Relaxed point defects in HgZn7Mg24O32 (P4/mmm)

Each is one defect in a periodic cell, named by the atoms that it adds and removes. Nearby atoms may have rearranged, and its site needn't be the most stable one. Unless it was free, the lattice is the bulk crystal's, which may come from another functional.

One interstitial Zn atom (Hg2Mg48O64Zn15, charge +2), loosely relaxed in r2SCAN:
129
Lattice="0 0 8.5034 12.0286 0 0 0 12.0286 0" pbc="T T T"
Hg 0.039 0.021 0.043
O 7.516 1.479 0.012
O 10.399 1.651 0.01
Zn 8.955 3.055 0.004
O 4.498 4.488 0.005
O 7.476 4.504 0.007
O 10.483 4.553 0.003
O 1.389 4.659 0.007
Mg 8.998 6.017 0.004
Mg 2.981 6.127 0.017
O 7.504 7.487 0
O 10.513 7.511 -0.001
Zn 8.986 8.961 0.006
O 10.414 10.399 0.006
O 7.53 10.492 0.003
Zn 6.109 11.946 0.001
Mg 9.014 12.014 0
Zn 3.174 1.776 0.924
O 3.055 0.083 2.05
O 0.032 0.023 2.147
Mg 7.589 1.489 2.124
Mg 10.425 1.582 2.132
O 6.005 2.964 2.146
O 8.972 3.04 2.141
Mg 4.506 4.518 2.129
Mg 7.499 4.51 2.128
Mg 10.472 4.549 2.134
Mg 1.445 4.591 2.143
O 2.997 6.028 2.116
O 5.998 5.981 2.108
O 8.993 6.01 2.126
O 11.998 6.043 2.124
Mg 1.493 7.523 2.13
Mg 4.533 7.489 2.131
Mg 7.512 7.485 2.126
Mg 10.493 7.509 2.128
O 0.002 9.038 2.131
O 3.057 9.003 2.117
O 6.037 8.971 2.134
O 8.995 8.976 2.131
Mg 1.557 10.44 2.132
Mg 4.596 10.436 2.132
Mg 7.55 10.469 2.135
Mg 10.463 10.45 2.124
O 9.058 12.022 2.134
O 11.972 3.038 2.154
O 2.938 3.108 2.213
O 6.105 11.939 2.152
Mg 4.876 1.356 2.424
Mg 1.291 1.592 2.372
O 4.519 4.513 4.235
O 1.463 4.557 4.236
Mg 2.994 6.024 4.238
Zn 6.023 6.009 4.225
Zn 11.982 6.051 4.222
O 1.498 7.509 4.247
O 4.519 7.487 4.247
O 10.51 7.501 4.248
Zn 3.056 8.955 4.235
Mg 6.043 8.976 4.249
Mg 12.011 8.969 4.247
O 1.667 10.427 4.225
O 4.552 10.516 4.231
O 4.555 1.466 4.317
O 7.492 1.477 4.253
O 1.618 1.619 4.307
O 10.399 1.645 4.26
Mg 6.05 3.021 4.3
Zn 3.04 3.07 4.259
Zn 8.959 3.055 4.274
Mg 11.947 3.105 4.292
O 7.491 4.511 4.255
O 10.488 4.551 4.258
Mg 9.003 6.012 4.252
O 7.502 7.477 4.25
Zn 8.977 8.94 4.262
O 10.392 10.375 4.254
O 7.531 10.481 4.264
Zn 6.105 11.935 4.333
Mg 3.061 12.008 4.298
Mg 8.991 12.012 4.263
Hg 11.969 11.984 4.31
O 3.058 3.027 6.292
Mg 4.57 4.546 6.307
Mg 1.379 4.634 6.262
Mg 1.553 10.44 6.345
Mg 4.587 10.448 6.332
O 0.045 0.036 6.437
Mg 4.565 1.472 6.363
Mg 7.524 1.498 6.392
Mg 1.538 1.574 6.357
Mg 10.454 1.579 6.396
O 6.014 3.005 6.386
O 8.977 3.038 6.386
O 12.006 3.057 6.373
Mg 7.508 4.518 6.385
Mg 10.467 4.554 6.38
O 2.99 5.991 6.386
O 6.007 5.999 6.373
O 8.992 6.013 6.383
O 11.987 6.061 6.353
Mg 1.493 7.525 6.365
Mg 4.528 7.49 6.362
Mg 7.509 7.491 6.376
Mg 10.495 7.514 6.37
O 0.006 9.045 6.365
O 3.051 8.982 6.362
O 6.028 8.981 6.365
O 8.995 8.972 6.385
Mg 10.458 10.448 6.401
Mg 7.544 10.472 6.387
O 3.022 11.99 6.392
O 6.05 11.982 6.385
O 9.046 12.021 6.381
Zn 2.859 3.562 8.099
O 4.665 1.379 8.426
O 1.584 1.848 8.424
Mg 3.132 11.661 8.359
Mg 6.033 2.981 8.502
Mg 11.942 3.111 8.5
Zn 6.025 6.004 8.496
Zn 11.956 6.08 8.491
O 1.488 7.526 8.499
O 4.529 7.477 8.497
Zn 3.061 8.907 8.495
Mg 6.049 8.97 8.501
Mg 12.019 8.992 8.503
O 1.653 10.359 8.501
O 4.603 10.424 8.501

O in place of one Mg atom (Hg2Mg47O65Zn14, charge -2), loosely relaxed in r2SCAN:
128
Lattice="0 0 8.5034 12.0286 0 0 0 12.0286 0" pbc="T T T"
Hg 0.03 0.049 0.008
Zn 6.039 -0.001 0.02
Mg 8.99 0.007 0.012
O 4.626 1.477 0.008
O 7.499 1.505 0
Mg 6.015 2.994 0.013
Zn 8.93 3.058 0.028
O 7.493 4.541 0.003
Zn 0.002 6.028 0.033
Mg 2.993 6.005 0.017
O 4.529 7.502 0.001
O 7.503 7.516 0.004
O 10.512 7.501 0
Mg 0.001 8.995 0.01
Zn 3.05 8.953 0.013
O 7.497 10.521 0.002
Zn 3.098 3.082 0.076
Mg 11.88 3.149 0.076
Mg 3.139 11.926 0.07
O 1.12 1.919 0.868
O 8.982 0 2.133
Mg 4.418 1.502 2.116
Mg 7.491 1.512 2.139
Mg 10.51 1.576 2.124
O 6.041 3.031 2.132
O 8.934 3.055 2.148
O 3.199 3.162 2.129
Mg 1.485 4.315 2.112
Mg 7.493 4.523 2.139
Mg 4.558 4.561 2.139
O 3.028 6.034 2.127
O 6.025 6.035 2.13
O 8.989 6.038 2.138
O 12 6.036 2.132
Mg 1.503 7.476 2.135
Mg 4.509 7.509 2.132
Mg 7.506 7.519 2.135
Mg 10.525 7.508 2.132
O 3.037 8.956 2.13
O 6.024 9.005 2.132
O 8.975 8.981 2.137
O 12.022 8.964 2.127
Mg 10.42 10.418 2.13
Mg 1.552 10.513 2.116
Mg 4.549 10.485 2.15
Mg 7.502 10.531 2.134
O 11.808 11.754 2.082
O 3.13 11.876 2.132
O 6.038 12.012 2.143
O 11.78 3.184 2.236
Mg 10.447 4.58 2.178
Hg 0.122 0.135 4.111
Mg 3.042 0.027 4.19
Zn 6.004 0.006 4.247
O 4.545 1.5 4.246
Zn 3.046 3.038 4.168
Mg 6.002 2.999 4.245
Mg 0.002 3.05 4.231
Zn 0.003 5.998 4.238
Mg 2.99 5.997 4.238
Mg 0.002 9.004 4.247
Zn 3.049 8.978 4.243
Mg 9.004 0.005 4.252
O 7.491 1.506 4.267
O 10.369 1.625 4.287
Zn 8.972 3.059 4.256
O 1.493 4.536 4.257
O 4.544 4.55 4.268
O 7.494 4.542 4.264
O 10.474 4.582 4.313
Zn 6.004 6.02 4.274
Mg 9.006 6.037 4.276
O 1.497 7.486 4.264
O 4.526 7.506 4.259
O 7.498 7.509 4.259
O 10.515 7.504 4.263
Mg 6.023 9.019 4.263
Zn 8.986 8.99 4.276
O 1.621 10.375 4.258
O 10.413 10.414 4.277
O 4.565 10.487 4.264
O 7.504 10.518 4.259
O 1.658 1.679 4.406
Mg 1.579 1.574 6.331
O 3.06 11.98 6.343
O 0.001 -0.001 6.358
O 9.018 0.002 6.385
Mg 4.506 1.505 6.386
Mg 7.502 1.511 6.38
Mg 10.469 1.566 6.387
O 6.022 3.018 6.378
O 12.009 3.018 6.433
O 3.076 3.077 6.361
O 8.972 3.055 6.386
Mg 1.518 4.504 6.39
Mg 4.513 4.514 6.372
Mg 7.499 4.519 6.38
Mg 10.502 4.54 6.383
O 3.013 6.021 6.381
O 6.016 6.026 6.387
O 8.993 6.037 6.387
O 12.021 6.02 6.392
Mg 1.507 7.502 6.378
Mg 4.509 7.507 6.378
Mg 7.508 7.515 6.378
Mg 10.525 7.514 6.382
O 0.002 9.018 6.384
O 3.043 8.974 6.378
O 6.03 9.002 6.379
O 8.984 8.989 6.374
Mg 1.573 10.487 6.369
Mg 4.534 10.512 6.359
Mg 7.514 10.529 6.378
Mg 10.497 10.496 6.367
O 6.033 12.019 6.373
O 2.015 1.467 8.227
O 10.333 1.652 8.501
O 1.495 4.542 8.502
O 4.548 4.546 8.491
O 10.464 4.589 8.498
Zn 6.007 6.022 8.498
Mg 9.008 6.034 8.501
O 1.501 7.488 8.501
Mg 6.02 9.021 8.5
Zn 8.977 8.981 8.486
O 1.645 10.372 8.495
O 10.378 10.381 8.478
O 4.574 10.476 8.488

O in place of one Mg atom (Hg2Mg47O65Zn14, charge -4), loosely relaxed in r2SCAN:
128
Lattice="0 0 8.5034 12.0286 0 0 0 12.0286 0" pbc="T T T"
Mg 3.122 0.009 0.014
Mg 0.01 3.054 0.017
O 1.508 4.563 0.005
Mg 3.008 6.008 0.004
O 10.537 7.489 0.003
O 7.51 10.491 0.001
Zn 6.059 12.026 0.018
Zn 3.06 3.036 0.051
Mg 9.26 0.021 0.259
Hg 0.305 0.218 0.423
O 10.806 0.018 1.755
O 3.424 11.862 1.961
Mg 4.475 1.498 2.074
Mg 7.425 1.52 2.138
O 6.025 3.044 2.122
O 3.156 3.145 2.099
O 8.933 3.108 2.139
O 11.902 3.185 2.124
Mg 1.517 4.412 2.118
Mg 4.547 4.54 2.117
Mg 7.504 4.529 2.125
Mg 10.513 4.598 2.124
O 3.043 6.026 2.12
O 6.037 6.023 2.124
O 9.011 6.035 2.126
O 0.005 6.062 2.121
Mg 1.532 7.484 2.123
Mg 4.538 7.491 2.12
Mg 7.528 7.506 2.123
Mg 10.545 7.494 2.123
O 3.099 8.917 2.106
O 8.983 8.943 2.137
O 0.03 9.007 2.133
O 6.054 8.972 2.118
Mg 1.749 10.41 2.123
Mg 4.644 10.456 2.124
Mg 7.461 10.519 2.14
O 6.013 12.024 2.121
Mg 10.444 1.797 2.165
Mg 10.44 10.294 2.163
O 8.61 0.011 2.264
O 1.245 0.162 2.531
Mg 2.737 0.204 3.876
Hg 11.942 0.054 4.073
Mg 8.929 0.024 4.227
O 4.508 1.514 4.214
Mg 0.05 3.03 4.222
Zn 3.031 3.047 4.171
O 1.511 4.585 4.235
O 7.493 4.558 4.249
Zn 0.021 6.016 4.247
Mg 3.003 6.011 4.244
O 1.526 7.474 4.247
O 7.516 7.488 4.248
O 10.537 7.499 4.247
Zn 5.956 12.025 4.221
O 7.43 1.55 4.303
O 10.345 1.705 4.286
Mg 5.982 3 4.258
Zn 8.936 3.081 4.285
O 4.537 4.546 4.255
O 10.503 4.593 4.261
Zn 6.016 6.01 4.26
Mg 9.037 6.032 4.26
O 4.547 7.484 4.252
Mg 0.056 9.01 4.272
Zn 3.112 8.996 4.283
Mg 6.051 9.005 4.286
Zn 8.973 8.988 4.291
O 1.674 10.295 4.324
O 4.623 10.434 4.253
O 10.399 10.359 4.282
O 7.481 10.479 4.302
O 1.619 1.801 4.506
O 9.021 0.015 6.35
Mg 4.471 1.507 6.342
Mg 4.519 10.548 6.331
O 6.026 0.005 6.369
O 12.009 0.001 6.386
Mg 1.528 1.513 6.373
Mg 7.518 1.499 6.405
Mg 10.517 1.54 6.399
O 6.017 3.046 6.371
O 3.103 3.11 6.412
O 8.955 3.092 6.359
O 11.996 3.092 6.383
Mg 1.529 4.484 6.371
Mg 4.518 4.518 6.381
Mg 7.504 4.526 6.37
Mg 10.531 4.528 6.375
O 0.014 6.039 6.373
O 3.03 6.028 6.38
O 6.03 6.021 6.372
O 9.01 6.036 6.372
Mg 1.527 7.522 6.375
Mg 4.533 7.506 6.381
Mg 7.528 7.512 6.374
Mg 10.546 7.533 6.378
O 0.023 8.995 6.37
O 3.08 8.954 6.394
O 6.048 8.968 6.377
O 8.989 8.965 6.364
Mg 1.551 10.555 6.362
Mg 7.541 10.554 6.404
Mg 10.535 10.554 6.407
O 3.045 12.012 6.422
O 1.677 1.706 8.275
O 10.39 1.775 8.41
O 10.439 10.31 8.416
O 4.622 10.456 8.425
O 4.584 1.528 8.462
O 7.485 1.545 8.502
Mg 6.009 3.004 8.485
Zn 8.958 3.079 8.472
O 4.562 4.564 8.497
O 7.508 4.552 8.497
O 10.506 4.613 8.492
Zn 0.021 6.028 8.494
Zn 6.029 6.018 8.487
Mg 9.04 6.035 8.49
O 1.526 7.494 8.502
O 4.557 7.485 8.501
O 7.527 7.497 8.499
Mg 0.023 9.045 8.485
Zn 3.101 8.993 8.471
Mg 6.048 9.014 8.465
Zn 8.993 8.998 8.467
O 1.652 10.361 8.468

O in place of one Mg atom (Hg2Mg47O65Zn14, charge -3, atomic moments summing to 0.9 μB), loosely relaxed in r2SCAN:
128
Lattice="0 0 8.5034 12.0286 0 0 0 12.0286 0" pbc="T T T"
Zn 5.989 0.007 0.019
Mg 9.013 0.023 0.044
Mg 0.034 3.022 0.045
O 1.504 4.563 0.007
Zn 0.013 6.01 0
Mg 3.001 6.006 0.003
O 1.513 7.492 0.001
O 10.529 7.508 0.001
Mg 2.984 0.088 0.149
Zn 3.031 3.038 0.072
Hg 0.11 0.104 0.211
O 8.764 0.002 2.121
O 11.179 0.008 2.123
O 1.458 0.238 2.126
Mg 4.497 1.547 2.123
Mg 7.462 1.51 2.126
Mg 10.415 1.721 2.125
O 6.028 3.034 2.125
O 8.936 3.086 2.126
O 3.161 3.155 2.123
O 11.884 3.162 2.127
Mg 1.508 4.403 2.123
Mg 7.503 4.522 2.125
Mg 4.548 4.552 2.124
Mg 10.506 4.584 2.124
O 3.034 6.031 2.124
O 6.036 6.028 2.124
O 9.006 6.034 2.125
O 12.024 6.058 2.124
Mg 1.523 7.471 2.125
Mg 4.532 7.493 2.125
Mg 7.523 7.514 2.125
Mg 10.533 7.504 2.125
O 3.086 8.934 2.126
O 0.01 9.018 2.126
O 6.049 8.984 2.125
O 8.976 8.961 2.125
Mg 1.671 10.362 2.124
Mg 4.646 10.447 2.124
Mg 10.372 10.38 2.126
Mg 7.484 10.532 2.125
O 3.47 11.904 2.124
O 6.062 12.022 2.124
Hg 0.108 0.102 4.038
Mg 2.984 0.086 4.099
Zn 5.989 0.008 4.228
Mg 9.015 0.023 4.197
Mg 0.031 3.023 4.208
Zn 3.033 3.039 4.174
O 1.504 4.562 4.24
Zn 0.013 6.01 4.246
Mg 3.003 6.005 4.245
O 1.515 7.492 4.25
O 10.528 7.505 4.248
O 4.548 1.531 4.257
O 7.471 1.531 4.273
O 10.362 1.679 4.29
Mg 6.002 3.011 4.262
Zn 8.969 3.076 4.279
O 7.502 4.549 4.255
O 4.548 4.557 4.258
O 10.5 4.588 4.262
Zn 6.018 6.016 4.264
Mg 9.029 6.032 4.26
O 4.544 7.495 4.254
O 7.514 7.5 4.255
Mg 0.009 9.019 4.264
Zn 3.094 8.986 4.28
Mg 6.04 9.016 4.28
Zn 8.981 8.994 4.286
O 1.647 10.346 4.275
O 10.402 10.388 4.286
O 4.591 10.47 4.279
O 7.495 10.507 4.271
O 1.639 1.713 4.469
O 6.018 0.008 6.375
O 9.013 0.01 6.372
Mg 1.546 1.548 6.376
Mg 4.477 1.518 6.375
Mg 7.508 1.507 6.379
Mg 10.513 1.546 6.377
O 6.024 3.036 6.377
O 3.084 3.1 6.375
O 8.965 3.074 6.377
O 11.991 3.066 6.378
Mg 1.516 4.489 6.376
Mg 4.512 4.515 6.376
Mg 7.505 4.527 6.377
Mg 10.532 4.522 6.375
O 0.005 6.036 6.375
O 3.019 6.028 6.376
O 6.024 6.025 6.375
O 9.01 6.037 6.376
Mg 1.515 7.516 6.378
Mg 4.523 7.508 6.377
Mg 7.518 7.515 6.376
Mg 10.538 7.526 6.376
O 0.011 9.01 6.377
O 3.057 8.971 6.377
O 6.034 8.992 6.377
O 8.99 8.982 6.377
Mg 1.554 10.537 6.376
Mg 7.519 10.548 6.378
Mg 10.524 10.542 6.378
Mg 4.508 10.554 6.376
O 3.032 12.017 6.378
O 12.019 12.018 6.376
O 1.638 1.711 8.283
O 4.549 1.531 8.493
O 7.47 1.531 8.484
O 10.362 1.68 8.465
Mg 6.003 3.012 8.492
Zn 8.967 3.076 8.475
O 7.503 4.55 8.499
O 4.547 4.557 8.494
O 10.501 4.585 8.489
Zn 6.017 6.016 8.487
Mg 9.031 6.031 8.493
O 4.544 7.495 8.5
O 7.515 7.5 8.498
Mg 0.012 9.021 8.492
Zn 3.093 8.986 8.475
Mg 6.04 9.015 8.473
Zn 8.981 8.994 8.467
O 1.648 10.349 8.476
O 10.403 10.388 8.47
O 4.591 10.47 8.472
O 7.495 10.506 8.483

O in place of one Hg atom (HgMg48O65Zn14, charge -2), loosely relaxed in r2SCAN:
128
Lattice="0 0 8.5034 12.0286 0 0 0 12.0286 0" pbc="T T T"
Zn 6.015 0.002 0.028
O 4.547 1.502 0.01
O 7.482 1.502 0.01
Mg 6.015 2.992 0.011
Zn 3.051 3.062 0.038
Zn 8.978 3.062 0.038
O 4.525 4.52 0.014
O 7.504 4.521 0.014
O 1.508 4.56 0.022
O 10.52 4.561 0.022
Zn 0 6.021 0.025
Mg 2.997 6.02 0.014
Zn 6.014 6.014 0.023
Mg 9.031 6.021 0.014
O 1.511 7.489 0.013
O 4.531 7.498 0.007
O 7.498 7.499 0.006
O 10.518 7.489 0.013
Zn 3.038 8.991 0.026
Mg 6.014 9.032 0.008
Zn 8.991 8.991 0.026
O 4.54 10.528 0.007
O 7.488 10.527 0.007
O 1.677 1.687 0.052
O 10.352 1.687 0.052
O 0 0.016 1.993
Mg 1.495 10.527 2.033
Mg 10.533 10.527 2.033
O 3.008 0.001 2.139
O 6.015 0.002 2.149
O 9.022 0.003 2.14
Mg 1.5 1.511 2.054
Mg 4.504 1.502 2.13
Mg 7.524 1.503 2.131
Mg 10.529 1.512 2.054
O 6.014 3.015 2.137
Mg 1.502 4.513 2.132
Mg 4.518 4.516 2.143
Mg 7.511 4.516 2.143
Mg 10.527 4.512 2.132
O 0 6.018 2.148
O 3.026 6.014 2.134
O 6.015 6.014 2.138
O 9.003 6.014 2.134
Mg 1.503 7.521 2.123
Mg 4.517 7.513 2.125
Mg 7.512 7.512 2.125
Mg 10.526 7.521 2.124
O 0 9.018 2.129
O 3.05 8.984 2.122
O 6.015 9.011 2.131
O 8.979 8.984 2.121
Mg 4.508 10.528 2.125
Mg 7.522 10.528 2.125
O 0 3.016 2.152
O 3.049 3.048 2.175
O 8.979 3.048 2.175
Hg 12.027 12.022 4.147
O 1.512 7.476 4.246
O 10.517 7.476 4.247
Zn 3.052 8.969 4.225
Zn 8.977 8.969 4.225
O 1.667 10.363 4.233
O 10.363 10.363 4.233
Zn 6.014 -0.001 4.262
O 4.537 1.502 4.264
O 7.493 1.502 4.265
O 1.623 1.636 4.307
O 10.405 1.635 4.309
Mg -0.001 3.042 4.285
Zn 3.042 3.046 4.262
Mg 6.015 2.997 4.259
Zn 8.986 3.046 4.261
O 1.511 4.543 4.257
O 4.535 4.533 4.264
O 7.495 4.533 4.264
O 10.517 4.544 4.258
Zn 0 6.014 4.263
Mg 2.999 6.012 4.253
Zn 6.015 6.015 4.268
Mg 9.03 6.013 4.252
O 4.53 7.503 4.255
O 7.498 7.503 4.254
Mg 0 8.991 4.269
Mg 6.014 9.033 4.253
O 4.545 10.524 4.261
O 7.484 10.524 4.261
Mg 3.019 12.018 4.264
Mg 9.009 12.018 4.265
O 0.001 11.374 6.221
O 6.014 0 6.388
Mg 4.521 1.5 6.396
Mg 7.506 1.5 6.397
O 6.014 3.016 6.385
O 0.001 3.134 6.388
O 3.06 3.059 6.378
O 8.969 3.058 6.379
Mg 1.499 4.539 6.401
Mg 4.516 4.517 6.386
Mg 7.513 4.516 6.386
Mg 10.53 4.538 6.401
O -0.001 6.01 6.387
O 3.02 6.014 6.385
O 6.015 6.014 6.401
O 9.009 6.013 6.385
Mg 1.498 7.482 6.389
Mg 4.519 7.511 6.388
Mg 7.512 7.511 6.387
Mg 10.53 7.483 6.389
O 0 8.877 6.37
O 3.069 8.962 6.379
O 6.015 9.013 6.383
O 8.96 8.963 6.378
Mg 1.633 10.388 6.431
Mg 10.396 10.389 6.431
Mg 4.529 10.527 6.394
Mg 7.5 10.528 6.394
O 3.016 12.026 6.381
O 9.013 12.026 6.381
Mg 1.591 1.618 6.464
Mg 10.438 1.62 6.464
O 12.027 0.604 6.934
Mg 2.905 0.016 8.5
Mg 9.124 0.015 8.501
Mg 0 2.931 8.502
Mg 0 9.104 8.478
O 1.632 10.399 8.491
O 10.397 10.399 8.49

O in place of one Hg atom (HgMg48O65Zn14, charge -4), loosely relaxed in r2SCAN:
128
Lattice="0 0 8.5034 12.0286 0 0 0 12.0286 0" pbc="T T T"
Mg 0.16 2.339 0.041
Zn 9.05 3.028 0.03
Zn 3 9.043 0.035
Mg 12.008 9.045 0.004
O 10.38 10.382 0.024
Mg 9.047 12.007 0.007
O 0.571 0.716 1.104
Mg 1.112 10.99 1.828
Mg 10.839 1.167 1.98
O 3.056 0.057 2.121
Mg 4.569 1.506 2.08
Mg 7.577 1.493 2.103
O 6.037 3.03 2.113
O 0.06 3.096 2.145
O 3.114 3.109 2.12
O 8.95 3.073 2.107
Mg 10.549 4.432 2.062
Mg 7.525 4.51 2.109
Mg 1.497 4.57 2.064
Mg 4.551 4.552 2.118
O 3.034 6.037 2.114
O 6.023 6.023 2.109
O 8.995 6.001 2.119
O 12.026 6.013 2.106
Mg 10.519 7.439 2.106
Mg 4.513 7.519 2.111
Mg 7.489 7.488 2.108
Mg 1.489 7.588 2.101
O 3.086 8.938 2.106
O 8.904 8.91 2.115
O 11.944 8.924 2.089
O 5.998 8.999 2.111
Mg 10.302 10.3 2.088
Mg 4.428 10.532 2.085
Mg 7.437 10.516 2.112
O 8.917 11.949 2.103
O 5.999 12.021 2.114
Mg 1.697 1.698 2.201
O 11.523 11.518 2.714
Zn 6.004 0.002 4.228
O 4.566 1.513 4.22
O 7.498 1.487 4.238
O 1.661 1.649 4.213
O 10.384 1.647 4.225
Mg 6.04 2.99 4.231
Zn 9.005 3.023 4.2
Mg 12.001 3.026 4.213
Zn 3.087 3.094 4.213
O 7.515 4.522 4.242
O 10.529 4.531 4.244
O 1.515 4.568 4.232
O 4.58 4.578 4.205
Zn 0.002 6.002 4.227
Mg 2.986 6.039 4.232
Zn 6.025 6.025 4.232
Mg 9.048 5.97 4.241
O 10.511 7.437 4.245
O 1.484 7.501 4.237
O 4.522 7.517 4.244
O 7.48 7.488 4.247
Zn 3.008 9.001 4.196
Mg 5.97 9.042 4.238
Mg 11.998 9.062 4.201
O 4.531 10.524 4.228
O 7.434 10.505 4.246
Mg 3.016 11.987 4.211
Mg 9.038 11.981 4.215
Zn 8.91 8.902 4.287
O 1.655 10.388 4.296
O 10.237 10.241 4.445
Hg 11.966 11.964 4.608
O 3.145 3.144 6.204
Mg 1.605 1.576 6.264
O 0.008 2.989 6.333
O 6.047 3.028 6.349
Mg 4.555 4.557 6.317
O 3.035 6.051 6.348
O 3.034 12.024 6.315
Mg 4.511 1.523 6.38
Mg 7.531 1.493 6.37
Mg 10.487 1.52 6.443
O 8.991 3.031 6.359
Mg 1.517 4.498 6.398
Mg 7.542 4.496 6.363
Mg 10.552 4.47 6.408
O 0.004 6.005 6.367
O 6.022 6.023 6.357
O 8.997 6.001 6.358
Mg 1.493 7.533 6.369
Mg 4.494 7.541 6.363
Mg 7.491 7.493 6.383
Mg 10.518 7.492 6.369
O 8.925 8.931 6.437
O 3.036 8.989 6.379
O 5.994 9.007 6.364
O 12.008 9.006 6.387
Mg 4.482 10.538 6.378
Mg 7.494 10.515 6.367
O 6.012 12.027 6.358
O 9.003 12.007 6.377
Mg 1.523 10.507 6.453
Mg 10.465 10.463 6.495
O 0.051 0.069 6.66
O 1.976 1.848 8.101
Zn 5.985 0.004 8.486
Mg 2.757 0.11 8.497
O 4.638 1.539 8.489
O 7.5 1.493 8.486
O 10.333 1.556 8.474
Mg 6.074 2.993 8.484
Zn 3.164 3.201 8.46
O 7.502 4.525 8.481
O 1.593 4.645 8.482
O 4.578 4.567 8.478
O 10.464 4.576 8.484
Zn 0.002 5.949 8.484
Zn 6.029 6.027 8.476
Mg 9.024 6.002 8.488
Mg 3.002 6.089 8.483
O 1.493 7.514 8.485
O 4.531 7.508 8.481
O 7.479 7.484 8.497
O 10.505 7.464 8.482
Mg 5.984 9.034 8.491
Zn 8.972 8.965 8.49
O 1.578 10.4 8.468
O 4.523 10.52 8.486
O 7.453 10.506 8.485

O in place of one Hg atom (HgMg48O65Zn14, charge -3, atomic moments summing to 0.9 μB), relaxed in r2SCAN:
128
Lattice="0 0 8.5034 12.0286 0 0 0 12.0286 0" pbc="T T T"
Mg 2.792 0.056 0.005
Mg 0.062 2.736 0.019
Zn 9.01 3.028 0.014
Zn 3.023 9.008 0.019
Mg 12.013 9.071 0.006
O 10.391 10.391 0.014
Mg 9.071 12.013 0.003
O 0.575 0.591 1.007
Mg 10.706 1.32 1.987
Mg 1.298 10.741 1.965
O 3.051 0.039 2.131
Mg 4.554 1.503 2.091
Mg 7.554 1.492 2.104
O 6.031 3.023 2.113
O 8.975 3.048 2.111
O 0.039 3.054 2.135
O 3.089 3.087 2.119
Mg 4.539 4.537 2.117
Mg 7.525 4.506 2.111
Mg 10.536 4.461 2.09
Mg 1.504 4.554 2.089
O 3.026 6.028 2.112
O 6.02 6.018 2.106
O 9.007 5.998 2.113
O 12.027 6.007 2.111
Mg 4.509 7.521 2.112
Mg 7.5 7.498 2.108
Mg 10.521 7.468 2.107
Mg 1.495 7.559 2.104
O 8.935 8.935 2.115
O 3.058 8.966 2.111
O 6.001 9.005 2.114
O 11.983 8.951 2.109
Mg 10.363 10.366 2.1
Mg 4.459 10.531 2.094
Mg 7.466 10.52 2.109
O 6.004 12.024 2.112
O 8.943 11.983 2.107
Mg 1.661 1.657 2.151
O 11.651 11.671 2.534
O 4.553 1.508 4.232
O 7.489 1.49 4.241
O 10.381 1.65 4.225
O 1.652 1.65 4.214
Mg 6.03 2.989 4.237
Zn 8.995 3.026 4.213
Mg 12.007 3.022 4.228
Zn 3.069 3.068 4.23
O 7.511 4.521 4.239
O 10.53 4.534 4.239
O 1.51 4.552 4.233
O 4.555 4.553 4.221
Zn 0 6.005 4.228
Mg 2.991 6.029 4.236
Zn 6.019 6.018 4.23
Mg 9.041 5.987 4.241
O 1.491 7.49 4.24
O 4.524 7.508 4.24
O 7.49 7.488 4.246
O 10.515 7.454 4.245
Zn 3.024 8.995 4.211
Mg 5.988 9.038 4.242
Mg 12.008 9.021 4.225
O 1.649 10.384 4.221
O 4.535 10.526 4.238
O 7.455 10.512 4.246
Mg 3.022 12.004 4.224
Zn 6.006 12.026 4.228
Mg 9.018 12.005 4.224
Zn 8.934 8.932 4.28
O 10.293 10.293 4.336
Hg 11.987 11.988 4.525
Mg 1.554 1.548 6.343
O 0.001 3.001 6.347
O 3.099 3.097 6.275
Mg 4.539 4.538 6.336
O 3.011 12.027 6.339
O 6.009 -0.001 6.358
Mg 4.512 1.51 6.374
Mg 7.527 1.497 6.371
O 6.031 3.024 6.358
O 8.987 3.037 6.36
Mg 1.509 4.508 6.378
Mg 7.53 4.501 6.364
Mg 10.537 4.486 6.385
O 0.001 6.008 6.359
O 3.025 6.029 6.357
O 6.019 6.017 6.36
O 9.007 6.001 6.364
Mg 1.498 7.527 6.371
Mg 4.5 7.528 6.364
Mg 7.501 7.5 6.38
Mg 10.522 7.502 6.371
O 3.037 8.987 6.36
O 6.001 9.005 6.367
O 8.954 8.953 6.404
O 12.015 9.012 6.374
Mg 4.489 10.533 6.379
Mg 7.502 10.519 6.372
O 9.009 12.013 6.37
Mg 10.502 1.509 6.455
Mg 1.511 10.506 6.458
Mg 10.493 10.493 6.476
O 0.023 0.022 6.597
O 1.822 1.802 8.254
Zn 5.988 0.001 8.484
O 4.586 1.528 8.486
O 7.488 1.493 8.486
O 10.354 1.603 8.476
Mg 6.05 2.991 8.487
Zn 3.133 3.134 8.46
O 4.553 4.55 8.482
O 7.507 4.522 8.486
O 10.52 4.532 8.488
O 1.537 4.583 8.487
Zn 0.003 5.982 8.484
Mg 2.994 6.049 8.486
Zn 6.026 6.024 8.479
Mg 9.036 5.999 8.49
O 1.493 7.489 8.486
O 4.524 7.506 8.485
O 7.492 7.491 8.495
O 10.515 7.467 8.485
Mg 5.997 9.035 8.492
Zn 8.984 8.983 8.486
O 1.606 10.362 8.476
O 4.526 10.526 8.487
O 7.466 10.513 8.486
